Relaxed structures: Pm-3m CsBr(110) on F-43m CdSe(110)

1 cell of CsBr(110) on 1 of CdSe(110), with [001] along [1-10]; the film is strained by +1.2% and +1.2% in the plane and −0.5% along its normal. The learned potential PET-MAD placed the film on the substrate, for up to three pairs of terminations. DFT then relaxed up to 6 Å on each side of the interface, with the rest of the substrate held and the rest of the film rigid, and the same atoms of each slab alone.

The interface (6 Br, 11 Cd, 6 Cs and 11 Se atoms), relaxed in r2SCAN+rVV10:
34
Lattice="4.3211 0 0 0 6.1109 0 0 0 53.76" pbc="T T F"
Se 2.166 1.693 6.954
Cd 0.005 0.479 7.686
Cd 2.165 3.071 9.179
Se 0.004 4.598 9.348
Se 2.165 1.574 11.416
Cd 0.005 0.041 11.505
Cd 2.161 3.055 13.611
Se 0 4.583 13.611
Cd 0 0 15.771
Se 2.161 1.528 15.771
Cd 2.161 3.055 17.932
Se 0 4.583 17.932
Cd 0 0 20.092
Se 2.161 1.528 20.092
Cd 2.161 3.055 22.253
Se 0 4.583 22.253
Se 2.156 1.516 24.392
Cd 4.317 6.096 24.432
Cd 2.152 3.046 26.54
Se 4.313 4.583 26.612
Cd 4.311 0.224 28.582
Se 2.15 1.636 28.733
Br 4.303 5.763 31.553
Cs 2.141 2.847 31.87
Cs 2.136 5.826 34.684
Br 4.299 2.754 34.783
Cs 2.138 2.76 37.732
Br 4.298 5.815 37.732
Br 4.298 2.76 40.736
Cs 2.138 5.815 40.736
Cs 2.148 2.768 43.75
Br 4.29 5.813 43.757
Cs 2.143 5.816 46.743
Br 4.301 2.756 46.756

The strained slab of Pm-3m CsBr(110) alone (6 Br and 6 Cs atoms), relaxed in r2SCAN+rVV10:
12
Lattice="4.3211 0 0 0 6.1109 0 0 0 28.8" pbc="T T F"
Cs 2.138 2.751 6.889
Br 4.297 5.801 6.869
Br 4.298 2.751 9.87
Cs 2.138 5.806 9.882
Cs 2.137 2.758 12.907
Br 4.297 5.813 12.907
Br 4.297 2.758 15.911
Cs 2.137 5.813 15.911
Cs 2.147 2.766 18.925
Br 4.289 5.811 18.932
Br 4.3 2.754 21.931
Cs 2.142 5.814 21.918
